Relaxed structures from a DFT study of these cases:
- an O vacancy with added F near the interface of SiO2 on Si0.75Ge0.25(001) strained to Si
- an O vacancy near the interface of SiO2 on Si0.75Ge0.25(001) strained to Si

They can include metastable forms and reference structures, such as a clean host or a free molecule. Learned potentials proposed many of the starting structures, and made any amorphous part.

A periodic cell (FGe20H6O69Si113, charge -1), relaxed in HSE06:
209
Lattice="10.8886 0 0 0 10.8886 0 0.5327 0.1803 30.2467" pbc="T T T"
O 2.863 8.213 0.186
O 8.331 2.737 0.307
Si 4.497 4.138 0.636
Si 1.702 7.116 0.598
Si 3.976 9.347 0.634
Si 1.307 1.329 0.674
Si 9.207 9.167 0.736
Si 7.294 1.56 0.805
Si 7.509 7.432 0.786
Si 9.437 3.816 0.872
Si 2.874 5.433 1.836
Si 2.832 0.065 1.954
Si 8.328 5.559 2.003
Si 0.135 8.223 1.963
Si 5.621 8.239 1.955
Si 5.718 2.774 2.079
Si 8.35 10.869 2.135
Si 0.075 2.635 2.171
Si 4.224 1.419 3.322
Si 1.54 4.094 3.303
Si 4.24 6.801 3.259
Si 1.501 9.572 3.341
Si 7.019 4.17 3.42
Si 9.728 6.838 3.379
Si 6.889 9.575 3.422
Si 9.659 1.312 3.538
Si 2.899 8.192 4.649
Si 2.895 2.78 4.708
Ge 0.171 5.43 4.748
Si 8.323 8.207 4.718
Ge 5.524 0.043 4.787
Si 8.341 2.781 4.79
Ge 5.548 5.465 4.754
Ge 0.157 10.835 4.847
Ge 1.558 6.855 6.124
Ge 6.965 6.857 6.149
Si 4.175 9.517 6.141
Ge 1.544 1.415 6.156
Ge 6.947 1.431 6.173
Si 4.202 4.096 6.16
Si 9.691 4.084 6.18
Si 9.629 9.499 6.195
Si 5.559 2.774 7.547
Si 8.322 5.444 7.521
Si 2.879 5.462 7.541
Si 5.557 8.209 7.528
Si 11.018 8.167 7.527
Si 2.864 10.886 7.532
Si 8.303 10.902 7.544
Si 0.14 2.742 7.558
Si 4.197 1.396 8.869
Si 9.644 1.387 8.912
Si 1.523 4.085 8.893
Si 6.961 4.097 8.894
Si 4.212 6.846 8.906
Si 9.662 6.808 8.878
Si 1.488 9.527 8.881
Si 6.927 9.55 8.892
Si 8.3 8.174 10.214
Si 2.887 2.75 10.264
Si 8.299 2.755 10.289
Ge 5.577 5.448 10.283
Ge 11.006 5.416 10.269
Si 2.851 8.21 10.27
Ge 5.531 10.921 10.268
Ge 10.997 10.869 10.286
Si 9.595 9.484 11.64
Ge 1.532 1.381 11.671
Ge 6.892 1.425 11.708
Si 4.218 4.077 11.686
Si 9.651 4.074 11.696
Ge 1.512 6.806 11.676
Ge 6.975 6.844 11.689
Si 4.16 9.579 11.675
Si 11.026 2.722 13.034
Si 10.928 8.119 13.008
Si 5.544 8.244 12.985
Si 8.223 10.824 12.987
Si 2.908 5.435 13.061
Si 8.325 5.436 13.086
Si 2.85 10.91 13.128
Si 5.522 2.788 13.159
Si 9.603 1.295 14.248
Si 1.41 9.448 14.317
Si 1.539 4.057 14.387
Si 4.255 6.895 14.359
Si 6.864 9.528 14.419
Si 6.962 4.141 14.49
Si 9.626 6.811 14.485
Si 4.164 1.423 14.558
Si 10.873 10.752 15.593
Si 8.352 2.651 15.684
Si 2.794 8.163 15.691
Ge 11.072 5.413 15.783
Ge 5.751 5.744 15.827
Si 8.228 8.202 15.799
Si 2.982 2.967 15.937
Ge 5.56 10.914 15.895
O 1.023 0.861 16.368
Si 10.049 3.629 16.952
Si 4.177 4.599 17.05
Si 7.276 1.164 17.141
Si 1.79 6.573 17.096
Si 3.95 9.604 17.095
Si 9.377 9.74 17.073
O 2.273 2.633 17.433
Si 0.764 2.018 17.471
Ge 6.909 7.16 17.511
O 3.003 5.606 17.615
O 8.345 10.904 17.621
H 3.015 10.534 17.782
O 4.999 3.972 18.299
H 9.597 4.029 18.294
O 6.772 2.01 18.436
O 1.062 7.204 18.401
O 9.959 8.945 18.379
Si 5.309 8.549 18.632
O 11.133 1.293 18.814
Si 6.268 3.397 19.105
O 7.504 4.455 19.156
O 9.559 6.412 19.181
Si 10.601 7.666 19.151
Si 7.986 6.001 19.394
O 5.907 9.83 19.475
O 4.712 7.516 19.758
Si 10.851 1.261 20.406
O 5.731 3.11 20.577
O 11.03 8.151 20.623
O 9.269 1.168 20.783
O 4.622 0.769 21.009
O 0.578 2.621 20.98
O 7.735 6.296 20.973
Si 5.601 10.383 20.978
O 0.654 10.787 20.957
O 3.169 2.897 21.312
Si 4.523 7.638 21.375
Si 4.652 2.319 21.483
Si 10.91 9.436 21.599
O 7.002 10.841 21.602
O 1.54 4.922 21.741
O 3.012 7.199 21.717
O 4.863 9.176 21.773
O 9.328 9.678 21.842
Si 8.554 0.209 21.898
Si 1.717 3.303 21.907
O 5.523 6.675 22.179
Si 7.005 6.089 22.418
Si 2.312 6.043 22.616
O 6.946 4.534 22.864
O 5.2 2.501 22.983
O 0.783 9.162 22.981
O 8.708 0.853 23.352
O 1.606 2.772 23.41
O 3.478 5.259 23.395
O 7.721 6.943 23.584
O 1.333 6.718 23.694
Si 6.184 3.467 23.837
H 0.801 2.861 23.95
Si 0.657 8.095 24.19
O 10.005 7.804 24.473
O 7.183 2.517 24.65
Si 8.006 1.13 24.788
O 5.32 4.306 24.909
Si 3.927 5.112 24.931
Si 8.585 7.231 24.927
F 10.25 2.94 24.966
O 7 10.762 25.103
O 1.362 8.677 25.495
O 4.157 6.581 25.55
O 2.765 4.337 25.699
O 8.762 5.846 25.74
O 7.914 8.369 25.864
O 9.063 1.19 25.977
O 5.396 8.843 26.053
Si 6.848 9.551 26.163
H 2.907 10.557 26.16
Si 10.179 2.294 26.567
O 0.943 2.584 26.612
Si 4.541 7.633 26.705
Si 2.151 9.421 26.698
Si 2.144 3.543 26.95
O 9.39 3.618 27.206
Si 9.064 5.186 27.191
O 3.199 8.312 27.309
O 3.325 2.632 27.569
O 5.507 4.154 27.688
O 6.988 10.156 27.67
O 10.329 6.01 27.838
O 5.418 6.825 27.819
O 1.1 9.945 27.802
O 10.366 1.234 27.959
O 5.543 1.468 28.007
O 1.767 4.696 28.028
O 7.736 5.482 28.087
Si 4.745 2.843 28.258
Si 6.154 5.484 28.36
Si 6.253 0.219 28.742
Si 11.015 10.885 28.71
Si 0.647 5.532 28.806
O 9.949 9.854 29.434
O 1.414 6.766 29.532
O 5.156 10.215 29.548
H 7.757 7.364 29.604
O 7.292 0.869 29.79
O 4.543 3.146 29.844
O 10.876 4.577 29.92
O 0.988 0.466 30.018
H 2.463 2.5 30.041
O 5.889 5.388 29.972
